Relaxed structures from a DFT study of these cases:
- a Si dangling bond (backed by three N) with P in place of the Si near the interface of SiO2 on Si3N4
- a Si dangling bond (backed by three N) near the interface of SiO2 on Si3N4

They can include metastable forms and reference structures, such as a clean host or a free molecule. Learned potentials proposed many of the starting structures, and made any amorphous part.

A periodic cell (H10N81O75PSi96), relaxed in HSE06:
263
Lattice="11.3 0 0 0 11.3 0 0.0291 0.0511 25.4063" pbc="T T T"
O 6.299 10.149 0.147
Si 6.864 8.629 0.246
Si 3.213 9.73 0.315
O 10.495 10.588 0.323
O 9.01 5.898 0.363
N 1.79 6.474 0.357
N 10.715 7.87 0.439
Si 9.627 2.256 0.696
O 4.999 5.923 0.791
N 4.191 8.37 0.816
O 11.077 2.951 0.946
N 1.674 9.268 0.884
Si 1.15 2.032 1.063
Si 6.129 4.799 1.083
N 3.773 11.146 1.096
N 8.295 3.099 1.298
Si 3.477 3.838 1.336
Si 5.504 10.912 1.292
Si 10.006 6.617 1.414
N 6.263 1.039 1.629
O 2.551 2.551 1.686
N 5.087 3.517 1.729
N 9.259 0.874 1.826
N 6.624 7.967 1.832
Si 10.617 11.132 1.881
N 11.2 5.513 2.013
Si 1.52 6.137 1.978
Si 7.771 1.6 2.081
N 0.673 0.888 2.215
N 2.713 4.969 2.348
N 7.11 5.286 2.43
Si 5.029 8.419 2.378
Si 1.299 9.197 2.579
Si 5.514 2.16 2.729
Si 8.031 3.897 2.807
N 5.199 10.058 2.807
N 9.144 7.111 2.9
H 10.266 9.06 2.944
N 10.978 9.777 2.854
Si 3.75 11.023 2.891
Si 7.389 6.925 2.955
N 1.467 7.548 3.085
N 7.072 2.55 3.416
Si 10.973 4.621 3.464
H 3.612 6.894 3.468
N 2.376 10.186 3.517
N 4.3 1.27 3.638
N 0.867 3.425 3.744
N 9.484 3.85 3.744
N 4.396 7.487 3.688
Si 0.7 1.693 3.829
Si 2.371 4.239 3.855
H 9.723 1.877 4.105
N 10.457 1.277 4.446
Si 9.645 6.72 4.537
N 11.15 5.999 4.649
N 6.812 7.378 4.58
N 2.401 5.666 4.737
Si 1.332 6.919 4.729
N 1.949 1.139 4.904
N 3.416 3.523 5.004
Si 3.513 1.86 5.11
N 8.427 5.557 5.113
Si 1.881 10.715 5.104
H 7.406 2.464 5.199
Si 5.23 7.202 5.159
Si 9.018 4.023 5.461
N 0.314 10.406 5.679
Si 10.273 0.306 5.78
N 9.252 7.78 5.849
Si 7.773 6.849 5.921
N 8.048 2.714 5.959
Si 3.293 4.989 5.968
N 4.854 5.662 6.02
N 1.845 7.696 6.216
N 3.057 10.14 6.244
N 8.909 10.681 6.274
H 10.831 5.006 6.375
H 5.535 10.662 6.438
N 5.049 8.269 6.553
N 4.162 1.53 6.689
N 10.16 4.304 6.659
Si 3.342 8.52 6.799
Si 9.278 9.084 6.897
Si 4.262 11.128 6.979
N 10.722 0.85 7.316
N 2.265 5.173 7.38
Si 5.779 5.27 7.431
N 6.99 6.553 7.394
Si 0.338 10.635 7.385
Si 7.455 2.488 7.549
N 6.05 3.543 7.651
Si 1.814 6.798 7.748
N 7.677 9.162 7.733
Si 7.963 10.897 7.744
Si 6.314 8.133 7.847
N 6.778 0.87 7.914
N 10.739 9.285 7.965
N 1.617 0.202 8.146
Si 4.664 2.547 8.088
Si 10.242 3.791 8.25
N 0.574 3.155 8.281
N 3.151 7.696 8.331
Si 0.52 1.49 8.414
N 8.915 2.713 8.498
Si 1.944 4.065 8.635
N 4.196 10.842 8.707
N 4.892 5.544 8.848
N 3.255 3.091 8.882
N 0.572 6.96 8.95
Si 5.648 0.37 9.235
N 8.866 11.167 9.178
Si 0.218 8.607 9.318
Si 4.287 7.017 9.438
Si 2.576 10.97 9.439
N 5.608 8.145 9.457
Si 9.397 1.463 9.577
N 10.218 4.843 9.599
H 5.264 4.987 9.608
N 5.08 1.858 9.708
N 1.661 9.554 9.882
N 11.076 1.258 9.97
H 9.311 5.044 9.996
N 1.692 4.831 10.169
Si 0.235 5.744 10.201
N 6.462 10.65 10.289
Si 3.552 2.3 10.415
N 2.396 0.997 10.668
Si 8.046 11.184 10.668
Si 5.876 9.136 10.832
N 10.907 8.657 10.938
N 8.432 1.58 10.972
N 3.85 6.494 11.03
Si 0.645 0.861 11.37
Si 2.912 5.025 11.354
Si 1.179 9.212 11.49
N 3.658 3.479 11.711
P 9.885 7.492 11.654
N 11.172 6.304 11.83
O 7.063 8.747 11.904
N 4.485 9.169 11.905
N 8.718 10.762 12.215
Si 3.777 7.637 12.314
N 0.952 10.684 12.282
N 2.058 8.033 12.423
Si 9.087 1.176 12.478
N 10.79 1.601 12.59
O 2.21 5.428 12.776
O 5.615 4.73 12.916
Si 1.151 6.645 12.939
Si 7.452 9.943 12.976
N 6.103 11.063 13.019
Si 4.535 3.533 13.246
N 9.678 8.119 13.223
Si 4.631 10.237 13.305
H 10.329 8.859 13.456
O 3.281 11.11 13.517
O 5.413 2.237 13.592
O 8.049 1.646 13.659
N 4.679 7.046 13.737
O 7.484 6.744 13.828
Si 1.716 10.757 13.797
Si 6.523 1.144 13.944
Si 6.036 5.96 13.88
Si 0.124 1.897 14.127
O 1.187 3.102 14.201
Si 8.458 7.921 14.436
O 0.836 6.907 14.518
O 0.952 0.593 14.612
O 3.608 3.743 14.604
N 7.612 9.421 14.61
O 1.508 9.448 14.69
N 4.887 9.539 14.881
O 10.261 2.161 15.193
Si 4.543 7.914 15.226
O 6.24 5.173 15.292
Si 2.258 3.298 15.415
O 6.433 0.514 15.451
Si 1.546 8.039 15.458
Si 6.33 10.175 15.607
O 3.068 7.641 15.803
O 9.182 7.735 15.867
O 2.445 1.884 16.24
O 5.649 7.396 16.315
O 1.558 4.372 16.46
Si 6.368 5.975 16.684
Si 10.265 1.993 16.792
O 10.541 5.801 16.821
O 0.854 8.247 16.893
O 8.78 1.548 17.167
Si 9.339 6.81 17.184
O 6.198 9.959 17.222
O 0.115 0.974 17.263
O 7.86 6.131 17.292
Si 1.719 0.906 17.368
Si 0.237 4.67 17.396
O 10.602 3.373 17.519
O 1.993 10.584 17.486
O 5.525 5.12 17.721
Si 1.244 9.266 18.106
O 4.718 2.8 18.385
Si 8.004 1.785 18.551
O 7.311 3.248 18.603
O 9.68 7.551 18.6
Si 5.866 10.768 18.596
O 4.415 0.168 18.738
O 6.868 0.696 18.698
O 2.298 1.578 18.725
Si 5.84 3.916 18.733
O 11.119 9.718 18.738
O 0.607 5.091 18.896
Si 3.861 1.644 19.128
O 2.114 8.413 19.203
Si 9.994 8.858 19.527
O 9.075 1.489 19.713
O 8.574 9.578 19.77
O 6.053 9.835 19.914
O 5.766 4.644 20.164
O 3.848 6.568 20.211
Si 0.752 4.968 20.496
Si 2.517 7.473 20.481
O 3.938 2.1 20.674
O 1.855 3.808 20.723
Si 7.38 9.84 20.849
O 1.326 6.439 20.917
O 10.608 8.74 21.039
Si 4.853 5.615 21.076
Si 8.98 0.983 21.246
O 10.666 4.543 21.283
Si 3.148 3.237 21.506
O 7.673 11.322 21.489
O 10.242 0.051 21.618
O 2.883 8.448 21.732
O 4.014 4.534 21.948
O 8.974 2.402 22.032
O 5.797 6.535 21.983
O 7.269 8.71 22.004
Si 10.839 9.942 22.135
O 1.115 10.248 22.366
Si 10.048 3.552 22.453
O 2.668 2.465 22.816
Si 6.811 7.407 22.877
O 11.291 2.689 22.998
Si 2.186 9.199 22.971
O 8.089 6.491 23.284
O 10.131 9.445 23.497
Si 1.413 2.946 23.679
O 9.325 4.332 23.679
O 1.457 4.624 23.748
O 1.274 8.143 23.802
O 3.672 6.547 24.017
O 3.212 9.828 24.07
Si 8.332 5.363 24.435
N 6.109 7.791 24.394
Si 2.536 5.508 24.591
H 9.534 1.831 24.728
O 1.503 1.898 24.912
O 6.924 4.764 25.021
Si 4.705 7.168 25.139
Si 9.955 9.266 25.088
O 3.347 4.241 25.196
Si 1.071 7.991 25.393
O 8.437 8.889 25.356

A periodic cell (H10N81O75PSi96, charge +2), relaxed in HSE06:
263
Lattice="11.3 0 0 0 11.3 0 0.0291 0.0511 25.4063" pbc="T T T"
O 6.31 10.15 0.149
Si 6.874 8.631 0.244
Si 3.222 9.735 0.311
O 10.506 10.587 0.325
O 9.016 5.893 0.367
N 1.798 6.472 0.351
N 10.727 7.872 0.443
Si 9.638 2.259 0.701
O 5.006 5.924 0.798
N 4.198 8.371 0.813
N 1.685 9.268 0.885
O 11.087 2.952 0.962
Si 1.161 2.034 1.065
Si 6.138 4.798 1.083
N 3.783 11.149 1.1
N 8.304 3.096 1.311
Si 3.49 3.838 1.335
Si 5.516 10.913 1.292
Si 10.016 6.616 1.406
N 6.276 1.036 1.643
O 2.557 2.557 1.701
N 5.098 3.517 1.739
N 9.275 0.876 1.839
N 6.63 7.969 1.833
Si 10.629 11.129 1.878
N 11.209 5.513 2.017
Si 1.53 6.135 1.968
Si 7.785 1.595 2.091
N 0.687 0.886 2.221
N 2.728 4.976 2.35
N 7.115 5.285 2.44
Si 5.035 8.42 2.369
Si 1.305 9.196 2.573
Si 5.528 2.16 2.734
Si 8.035 3.894 2.813
N 5.206 10.054 2.812
Si 7.397 6.926 2.945
N 9.152 7.107 2.902
H 10.277 9.058 2.928
N 10.988 9.78 2.864
Si 3.761 11.018 2.885
N 1.472 7.546 3.084
N 7.085 2.546 3.437
H 3.638 6.867 3.45
Si 10.982 4.616 3.458
N 2.386 10.182 3.521
N 4.311 1.264 3.646
N 4.398 7.486 3.685
Si 0.712 1.697 3.819
N 0.878 3.427 3.754
N 9.493 3.849 3.757
Si 2.38 4.239 3.845
H 9.732 1.877 4.073
N 10.466 1.301 4.452
Si 9.65 6.71 4.525
N 6.824 7.38 4.586
N 2.404 5.66 4.746
N 11.155 5.991 4.662
Si 1.335 6.913 4.711
N 1.954 1.144 4.915
N 3.43 3.521 5
Si 3.522 1.858 5.097
N 8.433 5.55 5.125
Si 5.239 7.202 5.143
Si 1.887 10.722 5.087
H 7.441 2.445 5.213
Si 9.03 4.021 5.463
N 0.316 10.424 5.677
Si 10.271 0.323 5.767
Si 7.779 6.843 5.919
N 9.263 7.771 5.851
N 8.075 2.703 5.984
Si 3.311 4.976 5.95
N 4.861 5.667 6.028
N 1.851 7.692 6.216
N 3.049 10.146 6.261
N 8.917 10.687 6.277
H 10.831 5.016 6.382
H 5.55 10.664 6.433
N 5.05 8.269 6.554
N 4.167 1.533 6.697
N 10.151 4.328 6.69
Si 3.347 8.525 6.786
Si 9.274 9.084 6.868
Si 4.273 11.131 6.964
N 10.711 0.863 7.324
N 2.279 5.155 7.385
Si 5.79 5.271 7.425
N 6.996 6.554 7.402
Si 0.349 10.666 7.363
Si 7.461 2.495 7.56
N 6.055 3.542 7.662
Si 1.85 6.778 7.713
N 7.685 9.161 7.739
Si 7.973 10.89 7.738
Si 6.315 8.131 7.829
N 6.802 0.869 7.935
N 10.761 9.303 7.956
Si 4.665 2.549 8.083
N 1.614 0.226 8.155
N 0.549 3.176 8.332
Si 10.218 3.813 8.266
N 3.151 7.693 8.334
Si 0.508 1.506 8.415
N 8.912 2.724 8.56
Si 1.947 4.058 8.635
N 4.213 10.846 8.706
N 3.25 3.082 8.9
N 4.898 5.531 8.85
N 0.588 6.956 8.948
Si 5.664 0.379 9.233
Si 0.294 8.616 9.228
N 8.88 11.137 9.188
Si 4.295 7.005 9.422
Si 2.607 11.003 9.411
N 5.604 8.143 9.454
Si 9.404 1.435 9.589
N 10.161 4.926 9.625
H 5.295 4.989 9.608
N 5.09 1.86 9.713
N 1.694 9.547 9.85
N 11.083 1.253 9.985
Si 0.244 5.743 10.143
N 1.687 4.842 10.188
H 9.461 4.645 10.298
N 6.459 10.646 10.305
Si 3.568 2.29 10.421
N 2.41 0.982 10.682
Si 8.053 11.139 10.665
Si 5.836 9.142 10.812
N 10.896 8.7 10.868
N 8.45 1.511 11.01
N 3.864 6.48 11.031
Si 2.941 5.006 11.343
Si 0.662 0.86 11.372
Si 1.327 9.244 11.464
N 3.666 3.468 11.716
N 11.137 6.301 11.901
P 10.357 7.685 11.912
O 7 8.736 11.921
N 4.436 9.188 11.902
Si 3.82 7.62 12.306
N 0.97 10.652 12.278
N 8.703 10.671 12.255
N 2.05 7.974 12.377
Si 9.102 1.125 12.514
N 10.796 1.551 12.61
O 2.208 5.371 12.779
H 9.433 9.321 12.782
O 5.605 4.738 12.905
Si 1.243 6.607 13.03
Si 7.32 9.958 12.987
N 6.041 11.096 13.019
N 9.563 8.273 13.109
Si 4.534 3.535 13.259
Si 4.578 10.258 13.319
O 3.248 11.154 13.527
O 5.44 2.264 13.611
O 8.057 1.578 13.685
N 4.681 7.049 13.734
O 7.494 6.736 13.812
Si 1.701 10.747 13.83
Si 6.03 5.945 13.888
Si 6.511 1.15 13.976
Si 0.117 1.87 14.158
O 1.22 3.038 14.179
O 0.839 6.907 14.55
Si 8.38 7.928 14.484
O 0.879 0.525 14.648
O 3.606 3.747 14.604
N 7.554 9.416 14.608
O 1.591 9.393 14.657
N 4.849 9.539 14.879
O 10.258 2.191 15.201
Si 4.539 7.906 15.237
O 6.247 5.165 15.288
Si 2.264 3.266 15.423
O 6.401 0.504 15.466
Si 1.566 8.04 15.517
Si 6.27 10.178 15.654
O 3.078 7.585 15.823
O 9.258 7.712 15.789
O 2.455 1.846 16.22
O 5.688 7.4 16.276
O 1.545 4.34 16.443
Si 6.389 5.971 16.686
Si 10.251 2.01 16.81
O 10.585 5.817 16.803
O 0.851 8.278 16.913
O 8.767 1.552 17.159
O 7.897 6.161 17.228
Si 9.384 6.82 17.169
O 6.14 9.944 17.246
O 0.117 1.004 17.262
Si 1.719 0.914 17.389
Si 0.245 4.664 17.413
O 10.571 3.398 17.525
O 1.99 10.595 17.495
O 5.553 5.136 17.728
Si 1.242 9.291 18.149
O 4.713 2.817 18.371
Si 7.996 1.781 18.555
O 7.308 3.247 18.6
O 9.693 7.588 18.559
Si 5.841 10.774 18.634
O 6.858 0.69 18.668
O 2.296 1.613 18.724
Si 5.841 3.919 18.746
O 11.112 9.747 18.749
O 4.396 0.185 18.751
O 0.624 5.091 18.898
Si 3.86 1.67 19.138
O 2.118 8.423 19.213
Si 9.985 8.879 19.535
O 9.071 1.477 19.704
O 8.553 9.572 19.761
O 6.039 9.844 19.94
O 5.764 4.65 20.169
O 3.852 6.571 20.211
Si 0.763 4.972 20.51
Si 2.526 7.477 20.496
O 3.956 2.124 20.676
O 1.871 3.819 20.725
O 1.327 6.449 20.917
Si 7.378 9.844 20.866
O 10.601 8.742 21.036
Si 4.857 5.625 21.087
Si 8.984 0.987 21.247
O 10.676 4.545 21.282
Si 3.159 3.25 21.521
O 7.673 11.33 21.486
O 10.243 0.048 21.61
O 2.897 8.456 21.736
O 8.982 2.409 22.019
O 4.022 4.546 21.965
O 5.807 6.547 21.979
O 7.283 8.714 22.016
Si 10.842 9.945 22.137
O 1.12 10.249 22.356
Si 10.057 3.553 22.454
O 2.676 2.462 22.818
Si 6.823 7.407 22.882
O 11.297 2.686 22.997
Si 2.194 9.21 22.972
O 8.098 6.488 23.285
O 10.137 9.447 23.498
Si 1.419 2.943 23.679
O 9.335 4.328 23.683
O 1.466 4.621 23.745
O 1.283 8.15 23.8
O 3.682 6.545 24.017
O 3.218 9.84 24.07
Si 8.34 5.359 24.434
N 6.119 7.789 24.398
Si 2.547 5.505 24.585
H 9.545 1.831 24.735
O 1.511 1.899 24.916
O 6.933 4.761 25.027
Si 4.714 7.165 25.138
Si 9.964 9.267 25.088
O 3.355 4.239 25.197
Si 1.081 7.992 25.388
O 8.448 8.886 25.366
